Relaxed structures from a DFT study of F on N's site in TaN (P-6m2)

They can include metastable forms and reference structures, such as a clean host or a free molecule. Learned potentials proposed many of the starting structures, and made any amorphous part.

A periodic cell (FN47Ta48), relaxed in PBEsol:
96
Lattice="0 -10.1294 0 -8.7723 5.0647 0 0 0 -11.4834" pbc="T T T"
Ta -0.047 -5.037 -11.433
Ta -7.31 -2.585 -11.433
Ta -5.801 0.028 -11.433
N 0.001 -8.452 -10.042
N -2.916 -8.436 -10.05
N -4.386 -5.908 -10.049
N -1.472 -5.901 -10.043
N -5.849 -3.388 -10.042
N -2.932 -3.371 -10.05
N -0.011 -3.37 -10.043
N -7.31 -0.843 -10.046
N -4.376 -0.837 -10.042
N -1.462 -0.843 -10.049
N -5.837 1.694 -10.042
N -7.31 4.212 -10.05
Ta -4.383 -7.594 -8.613
Ta -1.462 -7.596 -8.612
Ta -5.848 -5.068 -8.613
Ta -2.927 -5.062 -8.613
Ta 0.001 -5.064 -8.606
Ta -7.31 -2.531 -8.606
Ta -4.386 -2.532 -8.612
Ta -1.465 -2.53 -8.613
Ta -5.849 0.001 -8.606
Ta -2.921 0.003 -8.613
Ta 0 -0.003 -8.613
Ta -7.31 2.534 -8.612
N -2.923 -8.44 -7.18
N -0.001 -8.443 -7.18
N -4.386 -5.908 -7.18
N -1.465 -5.908 -7.18
N -5.846 -3.378 -7.18
N -2.925 -3.375 -7.18
N -0.001 -3.373 -7.18
N -7.31 -0.843 -7.181
N -4.383 -0.843 -7.18
N -1.462 -0.843 -7.18
N -5.846 1.692 -7.18
N -7.31 4.22 -7.18
Ta -7.31 -2.53 -5.753
Ta -8.771 0 -5.753
Ta -5.849 0 -5.753
Ta -4.383 -7.594 -5.746
Ta -1.462 -7.597 -5.748
Ta -5.848 -5.068 -5.746
Ta -2.927 -5.062 -5.746
Ta -4.386 -2.532 -5.748
Ta -1.465 -2.53 -5.746
Ta -2.921 0.003 -5.746
Ta 0 -0.003 -5.746
Ta -7.31 2.534 -5.748
N 0.001 -8.452 -4.317
N -2.916 -8.436 -4.31
N -4.386 -5.908 -4.31
N -1.471 -5.902 -4.317
N -5.849 -3.387 -4.317
N -2.932 -3.371 -4.31
N -0.01 -3.37 -4.317
N -7.31 -0.843 -4.315
N -4.376 -0.837 -4.317
N -1.462 -0.843 -4.31
N -5.838 1.694 -4.317
N -7.31 4.212 -4.31
Ta -4.376 -7.59 -2.874
Ta -1.452 -7.59 -2.874
Ta -5.848 -5.075 -2.874
Ta -2.934 -5.058 -2.874
Ta -0.046 -5.037 -2.926
Ta -7.31 -2.585 -2.926
Ta -4.396 -2.526 -2.874
Ta -1.471 -2.526 -2.874
Ta -5.802 0.027 -2.926
Ta -2.914 0.006 -2.874
Ta 0 -0.011 -2.874
Ta -7.31 2.521 -2.874
N -2.912 -8.433 -1.438
N -4.386 -5.908 -1.438
N -1.442 -5.894 -1.438
N -8.75 -3.366 -1.438
N -5.87 -3.365 -1.438
N -2.936 -3.369 -1.438
N -0.002 -3.4 -1.438
F -7.309 -0.844 -1.422
N -4.406 -0.829 -1.438
N -1.462 -0.843 -1.438
N -5.846 1.665 -1.438
N -7.31 4.207 -1.438
Ta -4.377 -7.59 -0.002
Ta -1.452 -7.591 -0.002
Ta -5.848 -5.075 -0.002
Ta -2.934 -5.059 -0.002
Ta -4.396 -2.526 -0.002
Ta -1.471 -2.526 -0.002
Ta -2.914 0.006 -0.002
Ta 0 -0.01 -0.002
Ta -7.31 2.522 -0.002
